Relaxed structures from a DFT study of Mg on Ga's site at the perfect screw dislocation in GaAs (F-43m)

They can include metastable forms and reference structures, such as a clean host or a free molecule. Learned potentials proposed many of the starting structures, and made any amorphous part.

The defect in the dipole's cell (As288Ga287Mg, charge -1), relaxed in r2SCAN:
576
Lattice="21.2493 -19.6576 2.0034 20.655 19.6576 -2.0062 0 0 16.0337" pbc="T T T"
Ga 30.104 10.232 -0.97
As 13.811 9.338 -0.761
As 27.777 9.466 -0.754
Ga 13.833 6.885 -0.676
As 25.465 6.183 -0.562
As 20.857 9.398 -0.59
Ga 16.124 10.155 -0.586
Ga 23.128 10.24 -0.596
As 16.164 12.624 -0.557
Ga 25.416 13.551 -0.591
As 18.517 6.134 -0.497
Ga 20.841 6.976 -0.516
As 23.109 12.709 -0.498
Ga 18.475 13.499 -0.45
Ga 18.543 3.687 -0.361
As 18.43 15.953 -0.338
Ga 20.736 16.787 -0.292
Ga 40.73 0.406 0.026
As 20.661 19.239 -0.03
Ga 5.785 0.481 0.114
Ga 29.995 0.555 0.298
As 25.701 -3.658 0.386
Ga 14.12 -2.953 0.381
As 5.684 2.922 0.386
Ga 35.979 3.612 0.43
Ga 28.016 -2.811 0.471
As 33.673 2.734 0.602
Ga 8 3.694 0.621
As 11.852 -3.882 0.692
As 8.005 6.16 0.734
As 30.405 -6.949 0.839
Ga 11.808 -6.297 0.772
Ga 31.284 6.956 0.906
As 10.328 9.399 0.984
As 31.293 9.414 0.983
As 9.458 -6.97 1.12
Ga 10.326 6.938 1.063
Ga 32.717 -6.153 1.202
As 28.94 6.254 1.216
Ga 12.662 10.167 1.211
As 32.701 -3.665 1.295
As 12.715 2.772 1.33
Ga 28.949 3.833 1.293
Ga 26.603 10.275 1.294
As 14.997 6.065 1.374
Ga 24.294 7.005 1.449
As 17.238 9.347 1.412
As 24.288 9.458 1.422
As 26.611 12.739 1.364
Ga 14.993 13.44 1.43
Ga 7.036 -2.77 1.528
Ga 15.017 3.62 1.52
As 21.985 6.163 1.524
Ga 17.297 6.927 1.473
Mg 19.629 10.214 1.476
As 19.626 12.754 1.542
Ga 21.916 13.543 1.525
As 4.739 -3.641 1.587
Ga 35.036 -2.929 1.586
As 26.662 2.907 1.578
As 10.705 -0.573 1.658
As 19.712 2.856 1.68
Ga 22.014 3.714 1.664
As 21.915 15.993 1.683
As 34.889 -0.483 1.905
Ga 12.938 0.362 1.917
Ga 26.607 0.439 1.896
As 17.504 -0.45 2.023
As 24.341 -0.398 1.98
Ga 2.282 0.442 2.006
Ga 19.797 0.412 1.968
Ga 37.215 0.38 2.005
As 6.955 -0.333 2.098
As 20.006 -16.801 2.292
Ga 22.308 -15.95 2.308
As 22.196 -3.69 2.286
Ga 17.57 -2.899 2.273
Ga 24.499 -2.837 2.323
As 22.282 -13.496 2.445
As 19.921 -6.986 2.441
Ga 22.231 -6.142 2.445
As 15.269 -3.749 2.403
As 37.166 2.82 2.386
Ga 4.532 3.733 2.408
Ga 17.624 -12.741 2.492
Ga 24.593 -12.66 2.518
As 17.618 -10.282 2.543
As 24.59 -10.202 2.547
Ga 19.932 -9.441 2.492
Ga 15.278 -6.202 2.539
As 15.308 -13.581 2.59
As 26.911 -6.905 2.605
As 29.27 -3.629 2.611
Ga 10.605 -2.917 2.612
Ga 26.904 -9.361 2.679
As 9.172 3.012 2.723
Ga 32.476 3.637 2.741
Ga 12.965 -9.474 2.76
As 12.968 -7.025 2.773
Ga 29.244 -6.099 2.785
As 32.477 6.103 2.835
Ga 30.03 0.604 2.904
Ga 30.11 10.248 3.039
Ga 9.073 0.607 3.068
As 11.517 6.106 3.138
As 33.923 -7.036 3.199
Ga 8.28 -6.104 3.189
As 30.129 3.009 3.25
Ga 11.521 3.64 3.23
Ga 13.837 6.917 3.334
Ga 27.778 7.011 3.276
As 13.804 9.378 3.281
As 27.785 9.466 3.269
As 8.311 -3.632 3.363
Ga 31.569 -2.915 3.361
As 25.466 6.189 3.446
Ga 16.13 10.17 3.393
As 16.155 12.638 3.447
Ga 25.412 13.542 3.409
As 18.509 6.121 3.495
Ga 20.835 6.962 3.548
As 20.848 9.381 3.54
Ga 23.119 10.233 3.471
As 23.106 12.701 3.493
Ga 18.465 13.519 3.527
As 36.225 -3.758 3.57
Ga 3.551 -2.817 3.65
As 16.219 2.811 3.583
Ga 18.53 3.672 3.647
Ga 25.487 3.736 3.565
Ga 38.525 -2.9 3.696
As 23.185 2.887 3.686
As 18.417 15.968 3.703
Ga 20.727 16.797 3.718
As 38.453 -0.447 3.947
As 27.911 -0.335 3.876
As 3.391 -0.38 3.994
As 20.96 -0.421 3.996
Ga 16.264 0.376 3.966
Ga 23.239 0.441 3.965
Ga 40.747 0.406 4.002
As 20.636 19.247 3.998
As 13.936 -0.482 4.069
Ga 5.656 0.447 4.079
Ga 33.9 0.368 4.057
As 23.479 -16.767 4.288
Ga 18.824 -15.996 4.329
As 18.737 -3.724 4.292
Ga 21.037 -2.868 4.262
As 31.665 -0.569 4.315
Ga 18.761 -6.177 4.44
As 25.693 -3.641 4.389
Ga 14.076 -2.925 4.388
Ga 27.996 -2.77 4.445
As 5.709 2.914 4.397
As 18.799 -13.539 4.474
As 25.758 -13.472 4.529
Ga 21.111 -12.695 4.458
As 21.103 -10.238 4.498
Ga 23.418 -9.398 4.534
As 16.452 -7.019 4.528
As 23.41 -6.94 4.474
Ga 35.983 3.636 4.455
Ga 14.144 -12.76 4.641
Ga 16.456 -9.473 4.564
Ga 25.727 -6.099 4.564
As 33.68 2.784 4.642
Ga 28.072 -12.654 4.7
As 14.146 -10.308 4.712
As 28.071 -10.202 4.706
As 11.743 -3.662 4.678
Ga 7.996 3.836 4.681
Ga 11.756 -6.146 4.773
As 7.984 6.256 4.758
Ga 30.397 -9.425 4.937
As 30.412 -6.97 4.852
Ga 31.282 6.939 4.906
As 10.324 9.412 4.999
As 31.291 9.4 4.984
As 9.449 -6.946 5.136
Ga 10.331 6.954 5.071
Ga 32.768 -6.303 5.199
As 28.964 6.161 5.236
As 32.809 -3.886 5.28
Ga 12.648 10.181 5.261
Ga 26.619 10.288 5.307
As 12.721 2.736 5.369
Ga 28.957 3.695 5.351
As 15.015 6.076 5.377
As 17.331 9.381 5.417
As 24.321 9.448 5.443
As 26.6 12.741 5.374
Ga 14.99 13.438 5.444
Ga 7.055 -2.812 5.504
Ga 15.031 3.614 5.534
As 21.998 6.131 5.548
Ga 17.336 6.924 5.475
Ga 24.3 6.992 5.463
Ga 19.667 10.199 5.486
As 19.627 12.668 5.522
Ga 21.937 13.511 5.52
As 4.744 -3.657 5.585
Ga 35.08 -2.96 5.591
As 26.643 2.921 5.586
Ga 9.039 0.556 5.675
As 19.712 2.851 5.684
Ga 22.022 3.69 5.679
As 21.909 15.972 5.681
As 35.141 -0.507 5.933
Ga 19.78 0.405 5.945
Ga 26.743 0.482 5.859
As 17.498 -0.459 5.97
As 6.831 -0.389 6.028
As 24.44 -0.383 5.984
Ga 37.381 0.38 6.018
Ga 12.851 0.332 6.131
Ga 2.275 0.444 6.053
As 20.005 -16.804 6.297
Ga 22.308 -15.957 6.312
As 22.21 -3.681 6.302
Ga 17.56 -2.905 6.268
Ga 24.515 -2.824 6.339
As 15.261 -3.759 6.383
As 37.194 2.815 6.388
Ga 4.529 3.732 6.391
As 22.284 -13.502 6.451
Ga 17.629 -12.731 6.504
Ga 24.595 -12.662 6.527
Ga 19.936 -9.434 6.503
As 19.927 -6.979 6.455
Ga 15.275 -6.212 6.533
Ga 22.24 -6.135 6.456
As 15.316 -13.564 6.611
As 17.623 -10.274 6.556
As 24.585 -10.207 6.555
As 26.9 -6.93 6.607
As 29.226 -3.655 6.588
Ga 12.961 -9.481 6.732
Ga 26.904 -9.387 6.682
As 12.959 -7.026 6.72
As 9.17 2.87 6.654
Ga 29.222 -6.113 6.781
Ga 10.608 -3.014 6.826
Ga 32.435 3.642 6.783
As 32.462 6.106 6.849
As 31.652 -0.595 6.908
Ga 30.115 10.233 7.048
As 10.697 -0.589 7.083
As 11.508 6.103 7.139
Ga 8.265 -6.107 7.21
Ga 31.566 -3.021 7.164
Ga 11.481 3.641 7.205
As 33.914 -7.023 7.271
As 30.127 2.868 7.333
Ga 13.843 6.891 7.339
Ga 27.777 7.017 7.251
As 13.844 9.344 7.271
As 27.792 9.464 7.267
As 8.272 -3.65 7.403
Ga 16.165 10.173 7.41
Ga 23.129 10.255 7.449
Ga 25.426 13.553 7.424
As 18.514 6.127 7.51
As 25.473 6.177 7.455
Ga 20.829 6.964 7.53
As 20.815 9.419 7.503
As 16.157 12.631 7.455
As 23.112 12.715 7.508
Ga 18.471 13.469 7.537
As 36.217 -3.762 7.608
Ga 3.556 -2.828 7.649
As 16.244 2.82 7.6
Ga 25.487 3.724 7.602
Ga 38.51 -2.892 7.729
As 23.185 2.875 7.7
Ga 18.545 3.677 7.655
As 18.438 15.928 7.692
Ga 20.738 16.78 7.721
Ga 33.806 0.326 7.857
Ga 23.233 0.43 7.943
As 3.484 -0.382 8.005
As 20.934 -0.419 7.989
As 27.788 -0.392 7.961
As 38.446 -0.448 8.025
Ga 16.429 0.386 7.969
Ga 40.731 0.405 8.045
As 20.66 19.232 7.988
As 14.188 -0.501 8.056
Ga 5.786 0.483 8.13
As 23.472 -16.763 8.302
Ga 18.837 -15.986 8.338
As 18.722 -3.718 8.297
Ga 21.024 -2.866 8.265
Ga 29.996 0.553 8.314
Ga 18.751 -6.173 8.447
As 25.702 -3.66 8.401
Ga 14.122 -2.951 8.398
As 5.687 2.923 8.403
Ga 35.98 3.61 8.447
As 18.807 -13.534 8.482
As 25.761 -13.47 8.541
Ga 21.116 -12.694 8.464
As 21.106 -10.239 8.506
Ga 23.418 -9.401 8.544
As 16.44 -7.012 8.537
As 23.41 -6.947 8.484
Ga 28.016 -2.812 8.487
Ga 16.447 -9.469 8.574
Ga 25.726 -6.112 8.571
As 33.674 2.733 8.619
Ga 8.003 3.696 8.637
Ga 14.131 -12.745 8.653
Ga 28.069 -12.631 8.745
As 14.127 -10.282 8.72
As 28.069 -10.182 8.734
As 11.854 -3.88 8.709
Ga 11.81 -6.295 8.789
As 8.008 6.162 8.751
As 30.404 -6.948 8.856
Ga 31.29 6.955 8.922
Ga 30.401 -9.412 8.953
As 10.335 9.401 9.001
As 31.303 9.413 8.999
As 9.461 -6.969 9.136
Ga 10.33 6.94 9.08
Ga 32.715 -6.149 9.218
As 28.947 6.251 9.232
Ga 12.67 10.171 9.228
As 32.698 -3.663 9.313
As 12.728 2.787 9.347
Ga 28.955 3.829 9.309
Ga 26.621 10.277 9.309
As 15.021 6.094 9.392
As 17.325 9.38 9.441
As 24.304 9.452 9.437
As 26.616 12.739 9.38
Ga 14.989 13.443 9.447
Ga 7.036 -2.77 9.546
Ga 15.034 3.638 9.537
As 21.997 6.15 9.542
Ga 17.339 6.925 9.493
Ga 24.307 6.995 9.465
Ga 19.643 10.213 9.492
As 19.623 12.671 9.546
Ga 21.934 13.507 9.541
As 4.736 -3.642 9.602
Ga 35.033 -2.93 9.601
As 26.669 2.901 9.594
As 10.711 -0.567 9.676
As 19.714 2.852 9.698
Ga 22.019 3.696 9.682
As 21.896 15.963 9.699
As 34.889 -0.483 9.923
Ga 12.945 0.372 9.934
Ga 26.61 0.434 9.912
As 17.505 -0.45 10.04
As 24.345 -0.407 9.997
Ga 2.281 0.437 10.022
Ga 19.799 0.407 9.985
Ga 37.214 0.38 10.026
As 6.955 -0.333 10.114
As 20.006 -16.802 10.311
Ga 22.308 -15.95 10.327
As 22.197 -3.692 10.303
Ga 17.571 -2.9 10.29
Ga 24.501 -2.843 10.34
As 15.27 -3.749 10.419
As 37.166 2.82 10.406
Ga 4.531 3.73 10.425
As 22.281 -13.496 10.463
Ga 17.624 -12.741 10.509
Ga 24.592 -12.66 10.536
Ga 19.931 -9.442 10.509
As 19.921 -6.987 10.458
Ga 22.231 -6.144 10.462
As 15.309 -13.582 10.607
As 17.618 -10.283 10.56
As 24.587 -10.202 10.565
As 26.91 -6.905 10.622
Ga 15.28 -6.202 10.555
As 29.268 -3.628 10.627
Ga 10.609 -2.913 10.628
Ga 26.9 -9.361 10.697
As 9.175 3.012 10.739
Ga 12.972 -9.474 10.776
As 12.971 -7.024 10.789
Ga 29.242 -6.098 10.802
Ga 32.477 3.637 10.758
Ga 30.03 0.604 10.92
As 32.479 6.102 10.853
Ga 9.073 0.607 11.085
Ga 30.12 10.248 11.052
As 33.922 -7.034 11.217
Ga 8.287 -6.102 11.205
Ga 11.524 3.642 11.247
As 11.523 6.109 11.153
As 30.131 3.008 11.268
Ga 27.785 7.007 11.291
As 13.833 9.38 11.285
As 27.798 9.463 11.28
As 8.313 -3.63 11.379
Ga 31.566 -2.914 11.378
Ga 13.844 6.919 11.355
Ga 16.161 10.184 11.437
Ga 25.423 13.542 11.427
As 18.507 6.115 11.523
As 25.474 6.183 11.462
Ga 20.823 6.955 11.536
As 20.811 9.409 11.478
Ga 23.125 10.246 11.458
As 16.147 12.643 11.468
As 23.111 12.704 11.519
As 36.222 -3.757 11.587
As 16.22 2.813 11.602
Ga 25.493 3.73 11.58
Ga 18.462 13.477 11.567
Ga 38.524 -2.909 11.714
Ga 3.54 -2.838 11.667
As 23.193 2.874 11.699
Ga 18.533 3.662 11.667
As 18.423 15.938 11.706
Ga 20.725 16.786 11.739
As 27.912 -0.336 11.894
As 38.453 -0.453 11.964
As 3.383 -0.397 12.01
As 20.961 -0.423 12.014
Ga 16.266 0.376 11.982
Ga 23.242 0.431 11.981
Ga 40.746 0.402 12.019
As 20.633 19.239 12.013
As 13.937 -0.48 12.085
Ga 5.65 0.437 12.094
Ga 33.898 0.368 12.074
As 23.478 -16.771 12.306
Ga 18.824 -15.996 12.347
As 18.738 -3.725 12.309
Ga 21.038 -2.871 12.279
As 31.665 -0.569 12.332
As 25.693 -3.642 12.408
Ga 14.077 -2.924 12.405
As 5.706 2.906 12.413
As 18.799 -13.539 12.492
As 25.758 -13.474 12.545
Ga 21.111 -12.695 12.476
As 21.102 -10.238 12.516
As 16.453 -7.019 12.545
As 23.41 -6.941 12.492
Ga 18.761 -6.177 12.457
Ga 27.995 -2.771 12.464
Ga 35.981 3.639 12.472
Ga 16.458 -9.473 12.582
Ga 23.416 -9.398 12.553
Ga 25.727 -6.1 12.582
Ga 14.145 -12.759 12.658
Ga 28.072 -12.655 12.716
As 14.148 -10.308 12.73
As 28.07 -10.202 12.721
As 11.744 -3.661 12.694
As 33.68 2.785 12.66
Ga 7.994 3.831 12.697
Ga 11.758 -6.146 12.79
As 7.983 6.253 12.773
Ga 30.396 -9.424 12.95
As 30.412 -6.969 12.868
Ga 31.282 6.939 12.923
As 10.325 9.411 13.005
As 31.291 9.4 13.002
Ga 10.33 6.952 13.086
As 9.452 -6.946 13.153
Ga 32.767 -6.301 13.217
As 32.806 -3.884 13.296
As 28.964 6.162 13.255
Ga 12.649 10.18 13.262
Ga 26.619 10.285 13.305
As 12.72 2.735 13.385
Ga 28.958 3.696 13.368
As 15.015 6.075 13.397
As 24.321 9.446 13.432
As 26.6 12.738 13.394
Ga 7.055 -2.814 13.52
As 21.998 6.131 13.537
Ga 17.335 6.923 13.508
Ga 24.3 6.99 13.472
As 17.328 9.379 13.455
Ga 19.666 10.194 13.494
Ga 14.991 13.439 13.48
As 4.742 -3.66 13.603
Ga 35.077 -2.959 13.608
As 26.643 2.922 13.605
Ga 15.03 3.613 13.555
As 19.627 12.664 13.559
Ga 21.936 13.508 13.553
Ga 9.036 0.552 13.691
As 19.712 2.851 13.704
Ga 22.021 3.69 13.676
As 21.908 15.97 13.701
As 35.14 -0.506 13.95
Ga 26.744 0.483 13.876
As 17.498 -0.46 13.987
As 6.828 -0.392 14.044
As 24.44 -0.382 14.003
Ga 19.78 0.405 13.962
Ga 37.378 0.385 14.031
Ga 12.85 0.331 14.148
Ga 2.273 0.437 14.069
As 20.005 -16.807 14.314
Ga 22.307 -15.96 14.328
As 22.21 -3.68 14.32
Ga 17.56 -2.906 14.284
As 15.261 -3.759 14.4
Ga 24.514 -2.823 14.358
As 37.193 2.819 14.403
Ga 4.527 3.728 14.407
As 22.284 -13.504 14.468
Ga 17.628 -12.73 14.521
Ga 24.595 -12.663 14.544
Ga 19.936 -9.434 14.521
As 19.927 -6.978 14.472
Ga 22.239 -6.135 14.474
As 15.315 -13.562 14.629
As 17.623 -10.273 14.574
As 24.586 -10.208 14.572
As 26.9 -6.93 14.624
Ga 15.275 -6.212 14.55
As 29.225 -3.655 14.605
Ga 12.961 -9.481 14.75
Ga 26.905 -9.387 14.698
As 12.959 -7.026 14.737
As 9.165 2.865 14.67
Ga 29.222 -6.113 14.799
Ga 10.607 -3.016 14.841
Ga 32.433 3.643 14.801
As 31.65 -0.594 14.925
As 32.46 6.108 14.868
As 10.695 -0.591 15.098
Ga 8.264 -6.109 15.226
Ga 31.566 -3.02 15.183
Ga 11.474 3.635 15.221
As 11.5 6.097 15.154
As 33.916 -7.024 15.285
Ga 27.77 7.02 15.267
As 8.271 -3.652 15.419
As 30.125 2.871 15.352
As 36.216 -3.761 15.622
As 16.243 2.818 15.618
Ga 25.481 3.73 15.617
Ga 38.51 -2.892 15.731
Ga 3.555 -2.83 15.67
As 23.177 2.887 15.711
Ga 33.806 0.326 15.874
As 3.482 -0.383 16.023
As 20.934 -0.417 16.007
As 27.787 -0.39 15.98
As 38.446 -0.446 16.031
Ga 16.428 0.385 15.986
Ga 23.23 0.44 15.957
As 14.186 -0.504 16.073
As 23.471 -16.768 16.318
As 18.722 -3.718 16.314
Ga 21.024 -2.864 16.282
Ga 18.836 -15.985 16.354
As 18.807 -13.533 16.498
Ga 21.117 -12.693 16.481
As 21.107 -10.239 16.523
As 23.411 -6.946 16.501
Ga 18.751 -6.172 16.464
As 25.761 -13.473 16.557
Ga 16.446 -9.468 16.591
Ga 23.419 -9.4 16.561
As 16.439 -7.011 16.555
Ga 25.727 -6.111 16.589
Ga 14.129 -12.743 16.671
As 14.125 -10.281 16.739
As 28.072 -10.184 16.748
Ga 28.069 -12.633 16.76
Ga 30.406 -9.413 16.965
